Relaxed structures from a DFT study of interstitial H in amorphous In2O3

They can include metastable forms and reference structures, such as a clean host or a free molecule. Learned potentials proposed many of the starting structures, and made any amorphous part.

A periodic cell (1 H, 72 In and 108 O atoms, charge -1), relaxed in r2SCAN:
181
Lattice="13.5936 0 0 0 13.5936 0 0 0 13.5936" pbc="T T T"
O 3.618 2.874 0.174
In 10.806 8.956 0.187
O 3.467 11.549 0.197
O 0.165 12.456 0.366
In 11.694 12.976 0.385
In 7.162 10.199 0.491
O 8.322 11.838 0.45
O 12.729 4.705 0.621
O 1.159 6.731 0.695
In 5.723 7.257 0.69
O 12.108 1.509 0.924
In 7.97 4.707 0.955
O 3.97 8.346 1.04
O 9.829 0.193 1.132
O 11.85 7.228 1.097
O 5.772 0.442 1.151
In 4.694 4.399 1.164
In 1.096 4.734 1.536
In 10.937 5.367 1.547
O 13.554 9.691 1.478
O 2.624 0.251 1.552
In 0.491 0.839 1.573
In 2.397 9.858 1.554
O 7.02 8.538 1.763
In 4.371 12.514 1.849
O 1.23 2.771 1.889
In 10.2 2.029 2.011
O 6.24 5.602 2.012
O 8.241 2.861 2.097
O 9.137 6.239 2.128
O 10.284 9.568 2.119
O 3.065 5.137 2.201
O 5.933 10.96 2.178
In 13.588 7.678 2.277
In 9.261 12.087 2.272
In 3.147 2.099 2.393
O 11.388 12.136 2.516
In 6.688 1.58 2.724
O 5.049 2.86 2.713
O 11.029 3.766 2.883
In 8.9 8.159 2.912
In 12.191 10.252 2.965
O 3.138 11.117 2.992
O 1.858 8.452 3.185
O 0.554 5.877 3.298
O 7.981 13.577 3.342
In 5.679 9.125 3.434
O 13.545 0.701 3.527
In 2.828 6.615 3.644
O 8.411 10.824 3.734
O 4.93 13.251 3.843
O 4.712 7.348 3.964
In 6.633 12.016 3.96
O 10.548 1.266 4.134
In 6.373 5.983 4.06
O 12.704 8.465 4.08
O 7.303 7.909 4.324
In 12.041 13.122 4.278
O 2.624 2.291 4.39
O 13.293 11.211 4.557
In 11.326 3.109 4.793
O 9.897 8.508 4.839
In 3.597 11.882 4.896
In 0.986 9.219 4.987
O 5.417 10.517 4.995
In 0.894 1.5 5.24
O 5.608 4.457 5.247
O 2.629 5.132 5.241
In 0.527 5.183 5.244
O 8.137 5.438 5.152
In 8.905 0.397 5.26
O 13.293 3.314 5.329
O 7.3 1.826 5.436
In 3.917 3.342 5.549
O 10.393 12.373 5.533
In 9.401 10.493 5.55
O 2.083 13.237 5.588
O 1.822 7.475 6.017
In 11.593 8.085 5.992
O 2.279 10.53 6.016
O 7.306 12.545 5.985
O 12.878 0.161 6.119
In 7.379 3.808 6.131
In 8.459 7.312 6.108
In 0.591 11.948 6.398
O 10.407 3.732 6.508
O 12.84 6.279 6.454
O 13.2 9.279 6.715
O 7.903 9.467 6.727
In 6.122 0.531 6.786
O 4.482 1.703 6.756
In 6.261 10.874 6.981
O 4.571 12.332 6.964
In 3.091 6.095 7.133
O 10.28 6.907 7.181
O 9.344 0.648 7.316
O 1.499 1.838 7.284
O 10.548 9.942 7.286
In 2.993 0.3 7.415
O 3.85 4.241 7.49
In 11.337 13.28 7.495
In 11.471 5.197 7.714
In 0.538 7.701 7.75
O 7.394 6.766 7.834
In 3.177 10.472 7.987
O 12.904 11.872 8.063
In 9.75 2.595 8.195
O 7.707 3.514 8.171
O 5.075 9.662 8.187
O 1.992 12.183 8.323
O 11.657 1.626 8.465
O 4.119 7.025 8.63
In 8.907 9.673 8.602
O 1.57 6.163 8.728
In 12.171 10.04 8.695
O 7.565 11.38 8.707
In 0.147 2.238 8.763
O 13.065 4.221 8.765
O 1.787 9.168 8.835
O 6.564 0.61 8.877
In 5.945 7.837 8.918
O 12.497 7.988 9.024
In 3.751 3.031 9.063
O 10.132 4.493 9.215
In 8.492 13.224 9.184
O 3.522 0.998 9.293
In 8.182 5.437 9.257
O 10.541 12.616 9.373
In 0.604 12.329 9.909
O 9.135 1.52 9.998
In 2.611 7.637 9.972
O 7.462 8.976 10.007
O 1.902 3.228 10.078
O 10.4 9.593 10.094
O 13.465 0.659 10.176
In 7.146 2.37 10.172
In 0.6 5.001 10.366
O 6.575 6.47 10.436
In 4.851 0.039 10.46
In 11.315 0.989 10.511
O 5.228 3.375 10.544
In 11.308 7.627 10.63
O 4.785 11.581 10.565
In 6.75 10.855 10.73
O 12.782 10.949 10.705
O 9.498 6.608 10.805
O 8.001 4.134 11.001
In 10.63 11.4 11.219
O 8.414 12.116 11.195
O 12.16 5.722 11.259
In 10.208 4.481 11.445
O 3.818 8.432 11.418
O 11.507 2.806 11.538
O 1.408 6.715 11.482
O 1.792 11.676 11.535
O 6.428 0.86 11.588
In 7.941 7.699 11.7
In 6.032 4.965 11.801
O 3.603 0.756 12.101
In 2.307 2.572 12.107
In 3.686 10.412 12.05
O 10.751 13.35 12.107
O 12.316 8.428 12.323
O 0.877 4.125 12.381
O 5.989 9.877 12.443
In 13.591 10.419 12.748
In 8.567 13.562 12.826
In 13.186 6.501 12.914
O 0.87 1.328 12.983
H 8.401 1.679 12.952
O 8.864 9.021 13.006
In 12.876 2.88 13.078
O 4.442 5.9 13.109
O 7.221 6.331 13.125
In 2.809 7.374 13.058
O 1.838 9.406 13.141
In 2.106 13.103 13.066
In 5.319 1.7 13.163
O 11.45 10.921 13.181
O 6.305 3.629 13.478
O 9.832 4.47 13.547

A periodic cell (1 H, 72 In and 108 O atoms, charge -1), relaxed in HSE06:
181
Lattice="13.5936 0 0 0 13.5936 0 0 0 13.5936" pbc="T T T"
O 3.618 2.892 0.133
In 10.824 8.957 0.197
O 3.458 11.579 0.171
O 0.157 12.473 0.39
In 11.696 12.961 0.406
In 7.176 10.196 0.51
O 8.36 11.812 0.487
O 12.739 4.687 0.638
O 1.158 6.712 0.693
In 5.711 7.254 0.719
O 12.107 1.507 0.933
In 7.975 4.728 0.925
O 3.953 8.337 1.018
O 5.746 0.423 1.084
In 4.69 4.398 1.145
O 11.863 7.206 1.098
O 9.841 0.197 1.152
O 2.619 0.258 1.542
In 10.943 5.354 1.54
O 13.566 9.672 1.526
In 0.49 0.844 1.578
In 1.093 4.731 1.569
In 2.367 9.822 1.571
O 1.26 2.766 1.849
O 7.027 8.533 1.769
In 4.353 12.485 1.836
In 10.226 2.026 2.025
O 8.274 2.863 2.025
O 6.244 5.588 2.013
O 9.148 6.215 2.137
O 10.312 9.508 2.138
O 3.073 5.134 2.199
O 5.946 10.96 2.189
In 13.591 7.659 2.282
In 9.244 12.131 2.314
In 3.153 2.081 2.399
In 6.72 1.585 2.548
O 11.365 12.113 2.524
O 5.061 2.823 2.648
O 11.022 3.767 2.894
In 8.921 8.121 2.913
In 12.19 10.238 2.98
O 3.109 11.096 2.967
O 1.861 8.41 3.211
O 0.552 5.863 3.306
O 7.934 0.032 3.355
O 13.53 0.695 3.525
In 5.737 9.134 3.458
In 2.866 6.605 3.639
O 8.405 10.889 3.767
O 4.864 13.199 3.806
O 4.745 7.353 3.922
In 6.601 12.049 3.975
O 10.541 1.267 4.135
In 6.382 5.982 4.055
O 12.719 8.442 4.084
O 7.332 7.904 4.322
In 12.031 13.108 4.279
O 2.592 2.338 4.372
O 13.225 11.211 4.576
In 11.339 3.097 4.792
O 9.905 8.52 4.85
In 3.564 11.853 4.877
In 0.983 9.164 5.011
O 5.423 10.518 4.99
In 0.893 1.485 5.231
O 5.609 4.449 5.237
In 0.548 5.162 5.24
O 2.644 5.157 5.248
O 8.118 5.469 5.178
In 8.904 0.405 5.274
O 13.303 3.306 5.3
In 3.918 3.332 5.539
O 10.363 12.384 5.526
O 7.393 1.875 5.557
In 9.407 10.492 5.558
O 2.061 13.222 5.571
In 11.613 8.027 5.956
O 2.222 10.524 5.992
O 7.234 12.594 5.996
O 12.854 0.156 6.114
In 8.473 7.335 6.121
O 1.842 7.478 6.074
In 7.378 3.854 6.156
In 0.569 11.951 6.384
O 10.446 3.708 6.514
O 12.873 6.244 6.459
O 4.467 1.597 6.58
O 13.17 9.232 6.709
O 7.897 9.498 6.733
In 6.187 0.626 6.823
In 6.238 10.887 6.987
O 4.461 12.2 6.986
O 10.313 6.87 7.128
In 3.088 6.074 7.164
O 9.362 0.634 7.333
O 1.468 1.792 7.28
O 10.506 9.968 7.313
In 2.993 0.284 7.385
O 3.81 4.189 7.479
In 11.337 13.289 7.507
In 11.491 5.171 7.705
In 0.546 7.706 7.775
O 7.439 6.8 7.86
In 3.184 10.499 7.941
O 12.882 11.854 8.041
In 9.745 2.594 8.195
O 7.722 3.552 8.183
O 5.075 9.628 8.171
O 1.965 12.195 8.325
O 11.648 1.63 8.481
In 8.88 9.715 8.619
O 1.575 6.167 8.745
O 4.151 6.957 8.665
In 12.14 10.033 8.669
O 7.546 11.408 8.722
In 0.137 2.223 8.755
O 13.077 4.205 8.78
O 1.844 9.153 8.807
O 6.6 0.643 8.876
In 5.957 7.84 8.919
O 12.509 8.009 9.043
In 3.749 3.084 9.125
O 3.629 1.043 9.198
O 10.144 4.5 9.208
In 8.5 13.236 9.203
In 8.202 5.451 9.271
O 10.545 12.641 9.396
In 0.586 12.324 9.895
O 9.134 1.534 9.999
In 2.64 7.64 9.968
O 7.456 9 10.028
O 1.91 3.223 10.098
O 10.391 9.605 10.097
O 13.448 0.649 10.16
In 7.153 2.397 10.182
In 0.605 5.002 10.367
O 6.606 6.489 10.443
In 4.821 0.049 10.455
In 11.307 0.994 10.521
O 5.258 3.448 10.523
In 11.325 7.645 10.642
O 4.792 11.605 10.589
In 6.749 10.874 10.749
O 12.78 10.939 10.684
O 9.52 6.627 10.798
O 8.02 4.151 11.005
In 10.661 11.402 11.21
O 8.418 12.118 11.204
O 12.171 5.737 11.263
In 10.224 4.494 11.433
O 3.794 8.463 11.432
O 6.365 0.918 11.545
O 1.438 6.709 11.477
O 1.744 11.682 11.549
O 11.481 2.797 11.565
In 7.969 7.704 11.702
In 6.045 4.997 11.807
O 3.551 0.77 12.062
In 2.267 2.579 12.127
In 3.7 10.427 12.067
O 10.764 13.338 12.123
O 12.319 8.416 12.339
O 0.832 4.117 12.351
O 5.996 9.938 12.469
In 0.014 10.433 12.719
In 8.608 13.513 12.849
In 13.19 6.486 12.921
O 0.845 1.329 12.985
H 8.309 1.6 12.96
O 8.884 9.001 13.024
In 5.282 1.712 13.127
In 12.86 2.877 13.085
O 4.451 5.912 13.115
O 7.21 6.362 13.131
In 2.804 7.38 13.053
In 2.087 13.111 13.064
O 1.819 9.417 13.163
O 11.484 10.911 13.172
O 6.302 3.64 13.468
O 9.833 4.528 13.522

A periodic cell (72 In and 108 O atoms), relaxed in r2SCAN:
180
Lattice="13.5936 0 0 0 13.5936 0 0 0 13.5936" pbc="T T T"
O 3.585 2.92 0.193
O 3.506 11.546 0.193
In 10.945 8.968 0.281
In 11.603 13.017 0.342
O 0.119 12.493 0.353
In 7.359 10.046 0.488
O 8.248 11.826 0.463
O 12.739 4.653 0.622
In 5.753 7.295 0.593
O 1.137 6.733 0.695
O 9.578 0.365 0.934
O 12.061 1.469 0.92
In 7.939 4.723 0.984
O 3.989 8.33 1.006
O 11.839 7.137 1.082
O 5.824 0.456 1.197
In 4.65 4.46 1.175
O 13.088 9.629 1.346
In 10.932 5.313 1.537
O 2.635 0.264 1.555
In 0.461 0.825 1.584
In 1.062 4.747 1.592
In 2.617 9.869 1.551
O 7.035 8.475 1.794
In 4.424 12.537 1.846
O 1.185 2.77 1.924
In 10.132 2.09 1.975
O 6.197 5.648 2.005
O 8.172 2.884 2.128
O 3.025 5.167 2.242
O 9.135 6.169 2.15
In 13.542 7.727 2.242
O 10.191 9.548 2.158
O 5.951 10.923 2.181
In 9.149 12.229 2.257
In 3.107 2.128 2.417
O 11.254 12.242 2.453
O 5.007 2.891 2.698
In 6.633 1.618 2.827
O 11.044 3.743 2.892
In 8.896 8.071 2.925
In 12.02 10.286 3.007
O 3.153 11.188 2.995
O 1.803 8.53 3.102
O 0.543 5.938 3.325
O 7.939 0.025 3.382
O 13.535 0.691 3.54
In 5.706 9.115 3.454
In 2.766 6.656 3.691
O 8.403 10.901 3.742
O 4.939 13.285 3.859
O 4.66 7.375 3.994
In 6.606 12.01 3.989
O 10.485 1.268 4.111
In 6.307 5.972 4.063
O 12.668 8.49 4.071
O 7.279 7.88 4.339
In 11.982 13.161 4.262
O 2.635 2.25 4.435
O 13.182 11.249 4.52
In 11.304 3.087 4.804
O 9.868 8.489 4.84
In 3.589 11.917 4.907
In 0.936 9.218 4.951
O 5.391 10.515 5.02
O 8.092 5.41 5.135
In 0.484 5.172 5.248
In 8.86 0.409 5.296
In 0.883 1.484 5.266
O 13.277 3.294 5.336
O 5.556 4.444 5.261
O 2.584 5.102 5.276
O 7.23 1.828 5.48
In 9.38 10.491 5.528
In 3.876 3.331 5.623
O 10.36 12.396 5.553
O 2.061 13.229 5.627
O 1.806 7.479 5.961
In 11.561 8.097 6.004
O 2.235 10.53 5.968
O 7.272 12.562 6.023
O 12.847 0.165 6.116
In 8.434 7.278 6.103
In 7.322 3.827 6.175
In 0.539 11.94 6.374
O 10.401 3.73 6.519
O 12.81 6.284 6.459
O 13.196 9.285 6.704
O 7.883 9.455 6.704
In 6.08 0.521 6.851
O 4.455 1.728 6.915
In 6.244 10.864 6.998
O 4.561 12.354 6.962
In 3.063 6.074 7.137
O 10.246 6.911 7.198
O 10.563 9.938 7.242
O 1.5 1.803 7.324
O 9.292 0.65 7.352
In 2.965 0.243 7.492
In 11.305 13.268 7.489
O 3.864 4.251 7.558
In 11.448 5.205 7.732
In 0.508 7.685 7.727
O 7.335 6.666 7.786
In 3.121 10.392 7.921
O 12.877 11.869 8.059
In 9.74 2.596 8.205
O 7.696 3.489 8.204
O 5.054 9.71 8.272
O 1.967 12.116 8.33
O 11.636 1.612 8.461
O 4.068 7.108 8.578
In 8.93 9.664 8.55
O 1.549 6.162 8.716
In 12.177 10.026 8.7
O 7.549 11.352 8.704
In 0.127 2.231 8.774
O 13.056 4.212 8.765
O 1.729 9.153 8.831
In 5.941 7.792 8.872
O 6.528 0.58 9.015
In 3.791 2.914 9.044
O 12.471 7.968 9.02
O 10.122 4.484 9.231
In 8.478 13.181 9.195
In 8.186 5.459 9.288
O 3.549 0.878 9.392
O 10.523 12.599 9.373
O 7.51 8.882 9.885
In 0.569 12.338 9.895
O 9.126 1.484 10.029
In 2.585 7.637 9.967
O 1.944 3.203 10.065
O 10.408 9.598 10.059
O 13.436 0.662 10.197
In 7.191 2.386 10.187
In 0.607 4.985 10.348
O 6.534 6.439 10.422
In 11.291 0.988 10.506
In 4.976 0.038 10.572
O 5.247 3.241 10.601
In 11.281 7.643 10.657
In 6.753 10.67 10.723
O 12.782 10.964 10.731
O 9.466 6.614 10.816
O 4.917 11.591 10.87
O 8.016 4.132 11.033
In 10.602 11.382 11.206
O 8.37 11.999 11.174
O 12.131 5.722 11.264
O 3.73 8.517 11.434
O 11.486 2.792 11.549
In 10.21 4.497 11.474
O 1.418 6.706 11.478
O 1.799 11.781 11.527
In 7.91 7.747 11.738
In 6.041 4.944 11.803
O 6.744 0.881 11.853
In 3.429 10.475 11.983
In 2.337 2.611 12.098
O 10.596 13.385 12.083
O 3.734 0.771 12.164
O 0.849 4.12 12.328
O 12.35 8.433 12.314
O 6.382 9.337 12.401
In 13.504 10.45 12.823
In 8.439 13.453 12.752
In 13.178 6.475 12.906
O 0.912 1.352 12.989
O 9.042 8.941 13.049
In 12.88 2.858 13.066
O 4.432 5.922 13.08
O 7.252 6.282 13.116
In 2.781 7.376 13.064
In 2.129 13.148 13.107
O 1.764 9.464 13.24
O 11.369 10.993 13.157
In 5.329 1.749 13.261
O 6.285 3.647 13.502
O 9.815 4.342 13.59

A periodic cell (1 H, 72 In and 108 O atoms, charge +1), relaxed in r2SCAN:
181
Lattice="13.5936 0 0 0 13.5936 0 0 0 13.5936" pbc="T T T"
O 9.844 4.397 0.02
O 13.59 12.495 0.018
In 10.771 8.898 0.196
O 3.532 11.531 0.206
O 3.63 2.817 0.255
O 8.368 11.816 0.437
In 11.452 12.978 0.412
In 7.297 10.123 0.513
O 12.754 4.686 0.678
O 1.142 6.75 0.674
In 5.677 7.251 0.74
O 4.011 8.56 0.703
O 12.031 1.456 0.927
O 9.554 0.403 0.994
In 7.956 4.768 0.979
O 11.863 7.212 1.086
O 5.604 0.557 1.156
In 4.663 4.384 1.259
O 13.495 9.75 1.438
In 2.345 9.84 1.518
O 2.493 0.156 1.632
In 0.423 0.983 1.62
In 1.113 4.782 1.628
In 10.948 5.37 1.572
O 7.012 8.51 1.792
O 1.305 2.813 1.873
In 4.432 12.441 1.871
In 10.137 2.143 1.991
O 8.195 2.944 2.128
O 6.224 5.615 2.054
O 9.15 6.248 2.114
O 10.24 9.511 2.12
O 3.066 5.256 2.245
O 6.044 11.005 2.177
In 13.57 7.689 2.266
In 9.076 12.274 2.3
In 3.179 1.986 2.423
O 11.217 12.213 2.421
In 6.634 1.673 2.647
O 4.983 2.912 2.919
O 11.058 3.788 2.91
In 12.063 10.26 2.922
In 8.886 8.115 2.953
O 3.188 11.003 2.976
O 1.841 8.434 3.113
O 7.867 0.103 3.389
O 0.536 5.898 3.356
O 13.482 0.714 3.532
In 5.728 9.198 3.45
In 2.806 6.626 3.807
O 4.699 7.415 3.803
O 8.383 10.957 3.779
O 4.811 13.216 3.81
O 12.694 8.491 4.045
O 10.477 1.303 4.088
In 6.34 6.045 4.087
In 6.573 12.107 4.07
In 11.916 13.179 4.226
O 2.553 2.28 4.374
O 7.288 7.964 4.364
O 13.062 11.287 4.451
In 11.284 3.121 4.824
O 9.898 8.541 4.841
In 3.541 11.828 4.887
In 0.986 9.112 4.952
O 5.424 10.536 5.014
O 8.164 5.526 5.106
In 8.868 0.468 5.299
In 0.86 1.479 5.264
O 2.647 5.007 5.313
In 0.535 5.124 5.279
In 4.019 3.247 5.445
O 13.255 3.28 5.374
O 5.58 4.611 5.393
In 9.409 10.526 5.544
O 10.33 12.433 5.531
O 7.409 1.999 5.568
O 1.998 13.174 5.577
O 1.853 7.375 5.895
In 11.591 8.08 5.971
O 2.132 10.516 5.984
O 12.815 0.145 6.08
In 8.457 7.364 6.136
O 7.201 12.682 6.064
In 7.425 3.987 6.212
In 0.449 11.901 6.219
O 4.512 1.425 6.325
O 10.373 3.774 6.528
O 12.84 6.266 6.451
O 13.216 9.243 6.678
O 7.914 9.509 6.727
In 6.293 0.806 6.97
In 6.236 10.914 7.014
O 4.368 12.076 6.966
In 3.173 5.845 7.192
O 10.289 6.954 7.208
In 3.046 0.273 7.312
O 9.373 0.665 7.347
O 1.481 1.724 7.313
O 10.587 9.999 7.27
O 3.927 3.966 7.542
In 11.34 13.289 7.494
In 11.465 5.219 7.732
In 0.58 7.636 7.686
O 7.391 6.713 7.82
In 3.176 10.461 7.924
O 13.016 11.849 8.047
In 9.75 2.617 8.219
O 7.72 3.561 8.234
O 5.101 9.647 8.248
O 11.672 1.634 8.445
O 4.145 6.946 8.582
In 8.939 9.702 8.583
In 0.136 2.228 8.75
O 1.606 6.099 8.682
O 1.811 9.118 8.739
In 12.224 10.003 8.664
O 7.574 11.406 8.69
O 2.277 12.272 8.694
O 13.084 4.213 8.758
O 6.788 0.738 8.949
In 5.955 7.813 8.891
O 12.571 7.962 9.029
O 3.964 0.941 9.07
O 10.153 4.516 9.245
In 8.557 13.223 9.196
In 3.847 2.969 9.272
In 8.192 5.453 9.31
O 10.61 12.594 9.376
In 2.636 7.616 9.907
In 0.514 12.373 9.889
O 7.495 8.966 9.955
O 9.244 1.528 10.052
O 1.951 3.157 10.145
O 10.458 9.581 10.053
O 13.43 0.707 10.237
In 7.229 2.343 10.279
In 0.612 4.977 10.343
O 6.55 6.454 10.447
In 3.624 13.031 10.38
In 11.312 1.024 10.517
In 11.298 7.595 10.585
In 6.738 10.845 10.652
O 12.836 10.925 10.738
O 5.267 3.248 10.817
O 9.472 6.629 10.848
O 4.765 11.403 10.823
O 8.023 4.15 11.068
In 10.624 11.365 11.205
O 8.438 12.03 11.152
O 12.135 5.702 11.261
O 1.386 6.7 11.424
O 3.857 8.256 11.399
O 1.948 12.201 11.422
In 10.194 4.499 11.485
O 11.473 2.811 11.588
In 7.868 7.742 11.7
In 6.055 4.979 11.879
O 3.632 0.84 12.038
O 7.032 1.07 12.002
O 10.661 13.356 12.101
In 2.279 2.626 12.22
O 12.286 8.385 12.316
O 0.826 4.139 12.367
O 6.197 9.677 12.421
In 4.031 10.077 12.372
In 13.462 10.233 12.738
In 8.513 13.48 12.749
In 13.176 6.442 12.902
H 0.011 13.125 12.862
In 5.354 1.756 13.022
In 2.778 7.275 12.999
O 8.882 8.992 13.008
O 0.841 1.311 13.058
In 12.831 2.904 13.101
O 1.81 9.485 13.058
O 4.412 5.86 13.187
O 7.198 6.366 13.156
O 11.374 10.894 13.177
In 2.307 13.172 13.2
O 6.289 3.661 13.583

A periodic cell (1 H, 72 In and 108 O atoms, charge +1), relaxed in HSE06:
181
Lattice="13.5936 0 0 0 13.5936 0 0 0 13.5936" pbc="T T T"
O 13.576 12.517 0.052
O 3.638 2.835 0.213
In 10.778 8.897 0.201
O 3.542 11.551 0.195
In 11.45 12.977 0.415
In 7.304 10.117 0.532
O 8.349 11.82 0.464
O 12.768 4.67 0.685
O 1.143 6.736 0.669
In 5.683 7.25 0.741
O 4.007 8.549 0.706
O 12.036 1.456 0.931
O 9.56 0.396 0.995
In 7.961 4.778 0.955
O 5.624 0.516 1.11
O 11.872 7.191 1.083
In 4.666 4.386 1.228
O 13.472 9.731 1.455
In 2.345 9.825 1.529
O 2.504 0.187 1.622
In 0.43 0.996 1.625
In 1.115 4.779 1.643
In 10.95 5.356 1.554
O 7.018 8.503 1.799
O 1.325 2.816 1.886
In 4.432 12.425 1.869
In 10.147 2.122 2.003
O 6.225 5.613 2.047
O 8.214 2.931 2.062
O 9.16 6.222 2.129
O 10.259 9.467 2.131
O 3.074 5.247 2.24
O 6.03 10.982 2.197
In 13.574 7.683 2.259
In 9.066 12.294 2.312
In 3.185 1.997 2.44
O 11.198 12.205 2.417
In 6.658 1.662 2.543
O 5.01 2.879 2.813
O 11.042 3.78 2.902
In 12.059 10.253 2.925
In 8.901 8.083 2.953
O 3.131 11.034 2.957
O 1.847 8.414 3.123
O 7.845 0.118 3.391
O 0.553 5.899 3.36
O 13.483 0.694 3.529
In 5.77 9.179 3.477
In 2.828 6.613 3.796
O 4.715 7.406 3.827
O 8.381 10.991 3.792
O 4.789 13.181 3.803
O 12.711 8.478 4.04
O 10.472 1.302 4.088
In 6.338 6.023 4.083
In 6.559 12.11 4.073
In 11.902 13.175 4.221
O 2.575 2.276 4.396
O 7.31 7.938 4.358
O 13 11.292 4.46
In 11.306 3.109 4.805
O 9.901 8.551 4.845
In 3.52 11.812 4.873
In 0.992 9.065 4.968
O 5.422 10.529 5.006
O 8.125 5.526 5.142
In 8.86 0.458 5.305
In 0.868 1.459 5.254
O 13.277 3.27 5.321
O 2.645 5.03 5.333
In 0.545 5.113 5.271
O 5.572 4.554 5.351
In 3.979 3.249 5.526
In 9.405 10.526 5.548
O 10.31 12.438 5.523
O 7.438 1.988 5.624
O 1.986 13.158 5.59
O 1.866 7.38 5.937
In 11.604 8.035 5.928
O 2.096 10.51 5.968
O 12.799 0.135 6.073
In 8.466 7.367 6.14
O 7.167 12.688 6.066
In 7.396 3.972 6.209
In 0.423 11.894 6.197
O 4.508 1.434 6.386
O 10.435 3.745 6.521
O 12.869 6.24 6.456
O 13.186 9.211 6.663
O 7.909 9.528 6.729
O 4.334 12.049 6.945
In 6.297 0.808 6.979
In 6.219 10.91 7.009
O 10.318 6.914 7.14
In 3.145 5.871 7.221
In 3.034 0.25 7.321
O 9.381 0.657 7.346
O 1.462 1.698 7.307
O 10.542 10.03 7.294
In 11.337 13.299 7.497
O 3.892 3.99 7.572
In 11.482 5.194 7.718
In 0.563 7.646 7.706
O 7.43 6.77 7.85
In 3.16 10.452 7.904
O 13.013 11.835 8.037
In 9.746 2.619 8.202
O 7.746 3.597 8.216
O 5.084 9.63 8.212
O 11.662 1.637 8.446
O 4.151 6.936 8.613
In 8.907 9.739 8.598
In 12.184 10.012 8.64
In 0.12 2.216 8.731
O 1.594 6.12 8.699
O 1.828 9.099 8.729
O 7.545 11.427 8.703
O 2.275 12.25 8.709
O 13.101 4.199 8.773
O 6.808 0.774 8.947
In 5.957 7.822 8.896
O 12.559 7.998 9.036
O 3.932 0.926 9.082
O 10.166 4.523 9.227
In 8.556 13.235 9.195
In 3.866 2.951 9.28
In 8.209 5.464 9.301
O 10.604 12.61 9.376
In 2.638 7.622 9.918
In 0.506 12.371 9.887
O 9.25 1.537 10.032
O 7.477 8.993 9.977
O 10.444 9.603 10.056
O 13.411 0.702 10.205
O 1.994 3.172 10.163
In 7.256 2.353 10.299
In 0.634 4.965 10.346
O 6.57 6.466 10.447
In 3.609 13.022 10.391
In 11.303 1.034 10.516
In 11.312 7.62 10.597
In 6.738 10.868 10.678
O 12.838 10.937 10.748
O 5.306 3.266 10.781
O 9.49 6.653 10.821
O 4.765 11.412 10.831
O 8.046 4.168 11.048
In 10.644 11.383 11.198
O 8.438 12.044 11.154
O 12.141 5.724 11.263
O 1.408 6.685 11.431
O 3.82 8.291 11.419
O 1.925 12.248 11.431
In 10.213 4.516 11.462
O 11.457 2.809 11.602
In 7.897 7.738 11.693
In 6.07 4.989 11.864
O 3.64 0.843 12.034
O 7.059 1.094 12.024
O 10.661 13.359 12.105
In 2.271 2.628 12.219
O 0.799 4.119 12.342
O 12.287 8.385 12.332
O 6.196 9.727 12.448
In 4.049 10.09 12.393
In 13.453 10.237 12.748
In 8.511 13.466 12.759
In 13.18 6.43 12.905
H 0.023 13.15 12.905
In 5.352 1.754 13.01
In 2.781 7.278 13.004
O 8.883 8.968 13.032
O 0.842 1.319 13.066
In 12.824 2.9 13.097
O 7.194 6.382 13.147
O 1.79 9.509 13.094
O 4.423 5.878 13.183
O 11.374 10.894 13.172
In 2.324 13.191 13.205
O 6.293 3.674 13.555
O 9.841 4.468 13.574
